Relaxed structures: Pnma MoO3(100) on F-43m GaP(100)

2 cells of MoO3(100) on 2 of GaP(100), with [01-1] along [001]; the film is strained by +4.2% and −1.5% in the plane and −1.8% along its normal. The learned potential PET-MAD placed the film on the substrate, for up to three pairs of terminations. DFT then relaxed up to 6 Å on each side of the interface, with the rest of the substrate held and the rest of the film rigid, and the same atoms of each slab alone.

The interface (14 Ga, 12 Mo, 36 O and 14 P atoms), relaxed in r2SCAN+rVV10:
76
Lattice="3.8427 3.8427 0 -3.8427 3.8427 0 0 0 51.84" pbc="T T F"
Ga 1.922 1.923 6.819
P -1.916 3.591 6.949
P 1.925 4.096 6.949
Ga -3.838 3.842 8.396
Ga 0.003 3.841 8.397
P 0.007 1.92 9.781
P -0.002 5.763 9.78
Ga -1.92 1.922 11.128
Ga -1.917 5.763 11.136
P -1.921 3.843 12.489
P 1.921 3.843 12.489
Ga 0 0 13.848
Ga 0 3.843 13.848
P 0 1.921 15.206
P 0 5.764 15.206
Ga -1.921 1.921 16.565
Ga 1.921 1.921 16.565
P -1.921 3.843 17.923
P 1.921 3.843 17.923
Ga 0 0.003 19.301
Ga 0 3.844 19.286
P -0.001 1.936 20.639
P -0.001 5.753 20.637
Ga 1.922 1.923 22.038
Ga 1.918 5.766 22.038
P -2.106 3.845 23.382
P 2.102 3.846 23.383
Ga -0.002 3.837 24.334
O -0.012 5.441 25.5
O -0.008 2.341 25.594
O -0.027 0.047 27.147
Mo -0.027 5.636 27.238
Mo -0.027 1.835 27.281
O -1.939 1.94 27.625
O 1.918 1.948 27.626
O -0.022 3.908 27.599
O -0.016 1.974 29.395
O -0.016 5.954 29.456
O -1.885 3.958 29.746
O 1.855 3.959 29.746
Mo -1.953 2.146 29.98
Mo 1.918 2.145 29.98
O -1.938 2.062 31.641
O 1.905 2.062 31.641
O -0.017 0.139 32.205
O -0.017 3.982 32.205
Mo -0.033 0.278 33.873
Mo -0.033 4.121 33.873
O 0.077 2.015 34.108
O 0.077 5.858 34.108
O -1.88 3.898 34.339
O 1.963 3.898 34.339
O -3.816 3.859 36.188
O 0.027 3.858 36.188
O -1.925 5.738 36.421
O 1.918 5.737 36.421
Mo -1.852 3.633 36.656
Mo 1.991 3.633 36.656
O -1.863 3.772 38.323
O 1.98 3.772 38.323
O 0.059 1.852 38.891
O 0.059 5.695 38.891
Mo 0.071 1.709 40.555
Mo 0.071 5.551 40.555
O -3.807 3.812 40.796
O 0.036 3.812 40.796
O -1.882 1.922 41.014
O -1.882 5.765 41.014
O 0.048 1.951 42.879
O 0.048 5.794 42.879
O -1.865 3.914 43.117
O 1.978 3.914 43.117
Mo -1.919 2.169 43.351
Mo 1.924 2.169 43.351
O -1.901 2.02 45.009
O 1.942 2.02 45.009

The strained slab of Pnma MoO3(100) alone (12 Mo and 36 O atoms), relaxed in r2SCAN+rVV10:
48
Lattice="3.8427 3.8427 0 -3.8427 3.8427 0 0 0 33.6" pbc="T T F"
O -0.041 1.912 7.137
O -0.041 5.755 7.137
Mo -0.052 1.77 8.795
Mo -0.052 5.613 8.795
O 0.001 0.028 9.033
O 0.002 3.87 9.033
O -1.931 1.995 9.258
O 1.912 1.995 9.258
O -0.009 2.032 11.121
O -0.009 5.874 11.121
O -1.92 3.997 11.341
O 1.922 3.997 11.341
Mo -1.981 2.259 11.58
Mo 1.862 2.259 11.58
O -1.961 2.113 13.243
O 1.882 2.113 13.243
O -0.041 0.191 13.807
O -0.041 4.034 13.807
Mo -0.056 0.33 15.475
Mo -0.056 4.172 15.475
O 0.054 2.066 15.71
O 0.054 5.909 15.71
O -1.903 3.949 15.941
O 1.94 3.949 15.941
O 0.003 0.067 17.79
O 0.003 3.91 17.79
O 1.895 1.946 18.023
O 1.895 5.789 18.023
Mo -1.875 3.684 18.257
Mo 1.967 3.684 18.257
O -1.886 3.824 19.925
O 1.957 3.824 19.925
O 0.036 1.903 20.493
O 0.036 5.746 20.493
Mo 0.048 1.76 22.157
Mo 0.048 5.603 22.157
O 0.013 0.021 22.398
O 0.013 3.863 22.398
O -1.905 1.973 22.616
O 1.938 1.973 22.616
O 0.025 2.002 24.48
O 0.025 5.845 24.48
O -1.888 3.966 24.719
O 1.955 3.966 24.719
Mo -1.942 2.22 24.953
Mo 1.901 2.22 24.953
O -1.924 2.071 26.611
O 1.918 2.072 26.611

The interface (14 Ga, 12 Mo, 36 O and 14 P atoms), relaxed in r2SCAN+rVV10:
76
Lattice="3.8427 3.8427 0 -3.8427 3.8427 0 0 0 53.76" pbc="T T F"
P -1.919 3.831 7.372
Ga -3.376 3.841 9.065
Ga -0.467 3.842 9.069
P 0.002 1.92 10.347
P 0 5.765 10.347
Ga 1.923 1.947 11.727
Ga 1.922 5.737 11.725
P -1.922 3.842 13.069
P 1.921 3.842 13.096
Ga 0 0 14.435
Ga 0 3.843 14.435
P 0 1.921 15.794
P 0 5.764 15.794
Ga -1.921 1.921 17.153
Ga 1.921 1.921 17.153
P -1.921 3.843 18.511
P 1.921 3.843 18.511
Ga 0 0 19.87
Ga 0 3.843 19.87
P -0.008 1.921 21.186
P 0.014 5.764 21.268
Ga -1.853 1.92 22.616
Ga 1.864 1.92 22.561
P 1.91 3.813 23.943
P -1.934 3.87 23.943
Ga -0.025 4.136 25.311
Ga -0.025 7.389 25.312
P 0.131 1.92 26.144
O 0.448 5.763 26.305
O 1.689 1.921 26.534
O 0.738 3.829 28.301
O -3.105 3.85 28.3
Mo 0.752 5.765 28.349
Mo 0.821 1.923 28.4
O -1.282 1.92 28.676
O -1.12 5.761 28.811
O 0.714 1.911 30.452
O 0.734 5.756 30.459
O -1.195 3.833 30.833
O 2.646 3.838 30.833
Mo -1.196 1.903 31.071
Mo -1.177 5.745 31.067
O -1.175 1.91 32.73
O -1.175 5.753 32.73
O -3.097 3.83 33.294
O 0.746 3.83 33.294
Mo -3.112 3.969 34.962
Mo 0.73 3.969 34.962
O 0.84 1.863 35.197
O 0.84 5.705 35.197
O -1.117 3.746 35.428
O 2.726 3.746 35.428
O -3.053 3.706 37.277
O 0.79 3.706 37.277
O -1.162 1.742 37.51
O -1.162 5.585 37.51
Mo -1.089 3.48 37.745
Mo 2.753 3.48 37.745
O -1.1 3.62 39.413
O 2.743 3.62 39.413
O 0.822 1.7 39.98
O 0.822 5.542 39.98
Mo 0.834 1.556 41.644
Mo 0.834 5.399 41.644
O -3.044 3.66 41.885
O 0.799 3.66 41.885
O -1.119 1.77 42.103
O -1.119 5.612 42.103
O 0.811 1.799 43.968
O 0.811 5.642 43.968
O -1.102 3.762 44.206
O 2.741 3.762 44.206
Mo -1.156 2.017 44.44
Mo -1.156 5.859 44.44
O -1.138 1.868 46.098
O -1.138 5.71 46.098
